Relaxed structures: P6222 CrSi2(10-10) on Fm-3m HfO2(110)

2 cells of CrSi2(10-10) on 3 of HfO2(110), with [0001] along [1-1-2]; the film is strained by +0.1% and −2.2% in the plane and +0.8% along its normal. The learned potential PET-MAD placed the film on the substrate, for up to three pairs of terminations. DFT then relaxed up to 6 Å on each side of the interface, with the rest of the substrate held and the rest of the film rigid, and the same atoms of each slab alone.

The interface (36 Cr, 33 Hf, 66 O and 72 Si atoms), relaxed in r2SCAN+rVV10:
207
Lattice="3.5624 5.0379 0 -7.1247 5.0379 0 0 0 56" pbc="T T F"
O -5.343 3.824 6.902
O -1.781 3.824 6.902
O 1.782 3.824 6.902
O -5.343 6.25 6.904
O -1.781 6.25 6.904
O 1.782 6.25 6.904
Hf -3.561 5.034 7.159
Hf 0.001 5.034 7.159
Hf -3.561 10.072 7.159
Hf -1.779 2.517 8.556
Hf -5.342 7.554 8.556
Hf -1.779 7.554 8.556
O 0.001 1.262 8.729
O -3.56 3.763 8.727
O 0.002 3.763 8.727
O -3.561 6.3 8.729
O 0.001 6.3 8.729
O -3.56 8.801 8.727
O -1.78 1.262 10.509
O -5.343 3.783 10.508
O -1.781 3.783 10.508
O 1.782 3.783 10.508
O -5.343 6.3 10.509
O -1.78 6.3 10.509
Hf -0.001 0 10.58
Hf -3.563 5.038 10.58
Hf -0.001 5.038 10.58
O 0 1.26 12.294
Hf -1.781 2.519 12.294
Hf 1.781 2.519 12.294
O -3.562 3.778 12.294
O 0 3.779 12.294
O -3.562 6.297 12.294
O 0 6.297 12.294
Hf -1.781 7.557 12.294
O -3.562 8.816 12.294
Hf 0 0 14.075
O -1.781 1.259 14.075
O -5.344 3.778 14.075
O -1.781 3.778 14.075
O 1.781 3.779 14.075
Hf -3.562 5.038 14.075
Hf 0 5.038 14.075
O -5.343 6.297 14.075
O -1.781 6.297 14.075
O 0 1.26 15.856
Hf -1.781 2.519 15.856
Hf 1.781 2.519 15.856
O -3.562 3.778 15.856
O 0 3.779 15.856
O -3.562 6.297 15.856
O 0 6.297 15.856
Hf -1.781 7.557 15.856
O -3.562 8.816 15.856
Hf 0 0 17.638
O -1.781 1.259 17.638
O -5.344 3.778 17.638
O -1.781 3.778 17.638
O 1.781 3.779 17.638
Hf -3.562 5.038 17.638
Hf 0 5.038 17.638
O -5.343 6.297 17.638
O -1.781 6.297 17.638
O 0 1.26 19.419
Hf -1.781 2.519 19.419
Hf 1.781 2.519 19.419
O -3.562 3.778 19.419
O 0 3.779 19.419
O -3.562 6.297 19.419
O 0 6.297 19.419
Hf -1.781 7.557 19.419
O -3.562 8.816 19.419
O 1.784 3.75 21.142
O -1.722 3.736 21.25
Hf 0.005 4.979 21.234
Hf -3.498 5.053 21.198
Hf 3.476 5.054 21.206
O -1.758 6.278 21.153
O -1.87 8.816 21.201
O -5.255 6.281 21.27
O 1.683 6.263 21.259
O -0.002 1.347 22.876
O -3.602 3.805 22.892
Hf -1.82 7.642 22.873
Hf -5.348 7.495 23.016
Hf -1.826 2.479 23.125
O 0.199 3.849 23.081
O -3.384 6.292 23.066
O -3.722 8.862 23.053
O -0.216 6.367 23.19
O 1.857 6.085 24.606
O -1.831 3.815 24.657
Hf -3.599 4.942 24.71
Hf -6.975 5.099 24.711
O -5.311 6.245 24.674
O -1.76 8.69 24.674
Hf -0.108 5.048 24.856
O 1.537 3.759 25.382
O -1.967 6.193 25.431
Cr -1.767 8.084 26.473
Cr 1.839 5.592 26.563
Si 1.607 3.288 27.062
Si -1.974 5.844 27.192
Si 0.161 6.949 27.463
Si -3.431 9.423 27.502
Si -0.587 2.344 27.561
Si -4.072 4.75 27.566
Cr -0.174 4.592 28.309
Cr -3.755 7.109 28.357
Si -2.298 3.579 28.887
Si 1.921 5.654 28.928
Si -5.837 6.08 28.902
Si -1.659 8.15 28.909
Si 1.616 3.339 29.566
Si -1.942 5.857 29.619
Cr -0.464 2.292 30.201
Cr -4.042 4.799 30.201
Cr 0.134 6.908 30.199
Cr -3.423 9.427 30.193
Si -0.157 4.594 30.825
Si -3.738 7.117 30.821
Si -2.242 3.548 31.44
Si -5.809 6.07 31.447
Si 1.914 5.653 31.46
Si -1.653 8.168 31.465
Cr 1.622 3.345 32.101
Cr -1.945 5.861 32.101
Si -0.461 2.301 32.725
Si -4.024 4.82 32.725
Si 0.136 6.909 32.727
Si -3.426 9.428 32.727
Si -0.164 4.603 33.357
Si -3.726 7.122 33.357
Cr -2.241 3.553 33.99
Cr 1.913 5.654 33.992
Cr -5.803 6.072 33.99
Cr -1.649 8.173 33.992
Si 1.618 3.344 34.63
Si -1.944 5.863 34.63
Si -0.456 2.287 35.26
Si -4.018 4.806 35.26
Si 0.131 6.921 35.261
Si -3.432 9.44 35.261
Cr -0.161 4.603 35.895
Cr -3.724 7.122 35.895
Si -2.243 3.56 36.532
Si 1.917 5.649 36.533
Si -5.805 6.079 36.532
Si -1.645 8.168 36.533
Si 1.617 3.344 37.164
Si -1.945 5.863 37.164
Cr -0.46 2.293 37.797
Cr -4.022 4.812 37.797
Cr 0.132 6.914 37.799
Cr -3.43 9.433 37.799
Si -0.163 4.604 38.437
Si -3.725 7.123 38.437
Si -2.237 3.546 39.067
Si 1.912 5.662 39.068
Si -5.799 6.065 39.067
Si -1.651 8.181 39.068
Cr 1.62 3.344 39.702
Cr -1.943 5.863 39.702
Si -0.461 2.301 40.338
Si -4.024 4.82 40.338
Si 0.136 6.909 40.34
Si -3.426 9.428 40.34
Si -0.164 4.603 40.971
Si -3.726 7.122 40.971
Cr -2.241 3.553 41.604
Cr 1.913 5.654 41.606
Cr -5.803 6.072 41.604
Cr -1.649 8.173 41.606
Si 1.618 3.344 42.244
Si -1.944 5.863 42.244
Si -0.456 2.287 42.874
Si -4.018 4.806 42.874
Si 0.131 6.921 42.875
Si -3.432 9.44 42.875
Cr -0.161 4.603 43.509
Cr -3.724 7.122 43.509
Si 1.913 5.65 44.135
Si -1.649 8.169 44.135
Si -2.235 3.562 44.174
Si -5.797 6.081 44.174
Si 1.606 3.35 44.795
Si -1.956 5.869 44.795
Cr -0.458 2.288 45.382
Cr -4.02 4.807 45.382
Cr 0.125 6.915 45.352
Cr -3.437 9.434 45.352
Si -0.19 4.606 46.123
Si -3.753 7.125 46.123
Si 1.918 5.67 46.622
Si -1.645 8.189 46.622
Si -2.265 3.46 46.756
Si -5.827 5.979 46.756
Cr 1.609 3.374 47.281
Cr -1.953 5.893 47.281
Si -0.448 2.24 48.138
Si -4.01 4.758 48.138
Si -0.143 7.041 48.259
Si -3.706 9.56 48.259
Si -0.186 4.601 48.65
Si -3.748 7.12 48.65
Cr -2.221 3.55 49.066
Cr -5.784 6.069 49.066

The strained slab of P6222 CrSi2(10-10) alone (36 Cr and 72 Si atoms), relaxed in r2SCAN+rVV10:
108
Lattice="3.5624 5.0379 0 -7.1247 5.0379 0 0 0 35.84" pbc="T T F"
Cr 1.821 5.643 6.683
Cr -1.741 8.162 6.684
Si 1.563 3.387 7.077
Si -1.998 5.905 7.075
Si 0.091 6.935 7.615
Si -3.471 9.454 7.615
Si -0.599 2.361 7.699
Si -4.163 4.882 7.695
Cr -0.253 4.626 8.459
Cr -3.816 7.145 8.458
Si 1.876 5.674 9.021
Si -1.686 8.194 9.021
Si -2.32 3.578 9.062
Si -5.882 6.097 9.063
Si 1.558 3.364 9.614
Si -2.004 5.883 9.614
Cr -0.513 2.308 10.325
Cr -4.075 4.827 10.326
Cr 0.085 6.924 10.303
Cr -3.478 9.443 10.303
Si -0.22 4.62 10.93
Si -3.783 7.139 10.931
Si -2.292 3.573 11.571
Si 1.863 5.664 11.57
Si -5.855 6.091 11.572
Si -1.7 8.183 11.57
Cr 1.57 3.365 12.218
Cr -1.992 5.885 12.218
Si -0.512 2.317 12.84
Si -4.074 4.836 12.84
Si 0.086 6.926 12.842
Si -3.477 9.444 12.842
Si -0.214 4.62 13.472
Si -3.776 7.139 13.472
Cr -2.291 3.569 14.105
Cr 1.863 5.671 14.107
Cr -5.853 6.088 14.105
Cr -1.7 8.19 14.107
Si 1.568 3.361 14.745
Si -1.994 5.88 14.745
Si -0.506 2.304 15.375
Si -4.068 4.822 15.375
Si 0.08 6.938 15.376
Si -3.482 9.457 15.376
Cr -0.212 4.62 16.011
Cr -3.774 7.139 16.011
Si -2.293 3.577 16.647
Si 1.867 5.666 16.648
Si -5.855 6.096 16.647
Si -1.695 8.185 16.648
Si 1.567 3.361 17.279
Si -1.995 5.88 17.279
Cr -0.51 2.31 17.912
Cr -4.072 4.829 17.912
Cr 0.082 6.931 17.914
Cr -3.481 9.45 17.914
Si -0.213 4.62 18.552
Si -3.776 7.139 18.552
Si -2.287 3.563 19.182
Si 1.861 5.679 19.183
Si -5.849 6.082 19.182
Si -1.701 8.197 19.183
Cr 1.569 3.361 19.817
Cr -1.993 5.88 19.817
Si -0.512 2.317 20.453
Si -4.074 4.836 20.453
Si 0.086 6.926 20.455
Si -3.477 9.444 20.455
Si -0.214 4.62 21.086
Si -3.776 7.139 21.086
Cr -2.291 3.569 21.719
Cr 1.863 5.671 21.721
Cr -5.853 6.088 21.719
Cr -1.7 8.19 21.721
Si 1.568 3.361 22.359
Si -1.994 5.88 22.359
Si -0.506 2.304 22.989
Si -4.068 4.822 22.989
Si 0.08 6.938 22.99
Si -3.482 9.457 22.99
Cr -0.212 4.62 23.624
Cr -3.774 7.139 23.624
Si 1.863 5.667 24.25
Si -1.699 8.186 24.25
Si -2.285 3.579 24.289
Si -5.847 6.098 24.289
Si 1.556 3.367 24.91
Si -2.007 5.886 24.91
Cr -0.508 2.305 25.497
Cr -4.071 4.824 25.497
Cr 0.075 6.931 25.467
Cr -3.488 9.45 25.467
Si -0.24 4.622 26.238
Si -3.803 7.141 26.238
Si 1.867 5.687 26.737
Si -1.695 8.206 26.737
Si -2.315 3.477 26.871
Si -5.878 5.996 26.871
Cr 1.559 3.39 27.396
Cr -2.004 5.909 27.396
Si -0.498 2.256 28.253
Si -4.06 4.775 28.253
Si -0.194 7.058 28.374
Si -3.756 9.577 28.374
Si -0.236 4.618 28.765
Si -3.798 7.137 28.765
Cr -2.272 3.567 29.181
Cr -5.834 6.086 29.181
